Relaxed point defects in ZrGe2 (Cmcm)

Each is one defect in a periodic cell, named by the atoms that it adds and removes. Nearby atoms may have rearranged, and its site needn't be the most stable one. Unless it was free, the lattice is the bulk crystal's, which may come from another functional.

One interstitial B atom (BGe48Zr24), relaxed in r2SCAN with the lattice free:
73
Lattice="-11.483 0 0 -5.7415 7.6202 7.5901 22.966 0.0001 -15.1801" pbc="T T T"
Ge 9.582 0.907 -12.367
Ge 17.209 0.907 -12.367
Ge 13.396 0.859 -12.336
Zr 7.654 1.608 -10.451
Zr 11.479 1.602 -10.424
Zr 15.312 1.602 -10.424
Ge 13.396 3.743 -10.376
Ge 9.562 3.791 -10.433
Ge 17.229 3.791 -10.433
Ge 5.746 0.86 -8.558
Ge 9.562 0.86 -8.558
Ge 13.396 0.851 -8.536
Ge 7.654 3.79 -8.537
Ge 11.474 3.801 -8.524
Ge 15.318 3.801 -8.524
Zr 9.543 5.988 -8.519
Zr 13.396 5.988 -8.516
Zr 17.249 5.988 -8.519
Zr -0.014 1.605 -6.647
Zr 3.839 1.605 -6.647
Zr 7.654 1.611 -6.647
Ge 1.913 3.775 -6.647
Ge 5.746 3.779 -6.647
Ge 9.562 3.779 -6.647
Ge 3.84 6.748 -6.647
Ge 7.654 6.744 -6.647
Ge 11.468 6.748 -6.647
Ge 1.913 0.851 -4.758
Ge -0.009 3.801 -4.769
Ge 3.834 3.801 -4.769
Ge 7.654 3.79 -4.757
Zr 1.913 5.988 -4.777
Zr 5.766 5.988 -4.774
Zr 9.543 5.988 -4.774
Ge -1.921 0.86 -4.736
Ge 5.746 0.86 -4.736
Zr -0.004 1.602 -2.869
Zr 3.829 1.602 -2.869
Ge 1.913 3.743 -2.917
Ge -1.921 3.791 -2.861
Ge 5.746 3.791 -2.861
Ge 7.654 6.726 -2.854
Ge -0.069 6.785 -2.929
Ge 3.895 6.785 -2.93
Zr -3.829 1.608 -2.842
Zr 1.913 5.989 -1.284
Ge 1.913 0.859 -0.958
Ge -3.829 3.803 -0.952
Ge -0.015 3.804 -1.011
Ge 3.841 3.804 -1.011
Zr -1.915 5.982 -0.973
Zr 5.74 5.982 -0.973
Ge -5.757 0.907 -0.926
Ge -1.901 0.907 -0.926
Zr -3.829 1.621 0.943
Zr -11.473 1.662 0.943
Zr -7.668 1.662 0.943
Ge -9.57 3.825 0.943
Ge -5.751 3.81 0.943
Ge -1.907 3.81 0.943
B 1.913 5.904 0.943
Ge -7.675 6.683 0.943
Ge -3.829 6.718 0.943
Ge 0.017 6.683 0.943
Ge -3.829 3.803 2.838
Ge -11.498 3.804 2.898
Ge -7.642 3.804 2.898
Zr -5.743 5.982 2.86
Zr -1.915 5.982 2.86
Zr -9.57 5.989 3.17
Ge -3.829 6.726 4.741
Ge -11.552 6.785 4.816
Ge -7.588 6.785 4.816
